Relaxed structures: P21/m ZrTe3(10-1) on F-43m GaN(110)

2 cells of ZrTe3(10-1) on 6 of GaN(110), with [010] along [1-1-1]; the film is strained by −0.8% and −1.9% in the plane and +0.8% along its normal. The learned potential PET-MAD placed the film on the substrate, for up to three pairs of terminations. DFT then relaxed up to 6 Å on each side of the interface, with the rest of the substrate held and the rest of the film rigid, and the same atoms of each slab alone.

The strained slab of P21/m ZrTe3(10-1) alone (36 Te and 12 Zr atoms), relaxed in r2SCAN+rVV10:
48
Lattice="6.359 4.4965 0 -6.359 8.993 0 0 0 28" pbc="T T F"
Te -3.242 4.729 6.96
Te -0.063 6.978 6.96
Te -5.488 7.905 7.106
Te -2.308 10.153 7.106
Te 0.116 3.35 7.266
Te 3.295 5.598 7.266
Zr -2.715 7.355 8.053
Zr 0.464 9.603 8.053
Zr -2.013 2.989 9.272
Zr 1.166 5.237 9.273
Te 0.823 2.352 9.733
Te 4.002 4.6 9.733
Te -5.112 7.372 9.781
Te -1.932 9.62 9.781
Te -1.56 5.721 10.248
Te 1.62 7.97 10.248
Te -1.878 2.794 12.42
Te 1.302 5.043 12.42
Te 1.571 1.281 12.677
Te 4.75 3.529 12.677
Te -4.25 6.163 12.73
Te -1.07 8.412 12.73
Zr -1.449 5.571 13.337
Zr 1.731 7.819 13.337
Zr -0.59 0.968 14.667
Zr 2.59 3.216 14.667
Te -3.596 5.253 15.32
Te -0.417 7.501 15.32
Te -4.157 9.373 15.288
Te -0.978 11.621 15.288
Te -0.164 3.745 15.586
Te 3.015 5.993 15.586
Te -0.502 0.841 17.736
Te 2.678 3.09 17.736
Te -3.321 8.217 18.129
Te -0.142 10.465 18.129
Te -2.888 4.211 18.246
Te 0.292 6.46 18.246
Zr -0.052 3.576 18.739
Zr 3.127 5.825 18.739
Zr -5.677 8.17 19.898
Zr -2.497 10.418 19.898
Te -2.17 3.195 20.733
Te 1.01 5.443 20.733
Te -2.945 7.676 20.883
Te 0.235 9.924 20.883
Te 1.19 1.833 20.981
Te 4.37 4.081 20.981
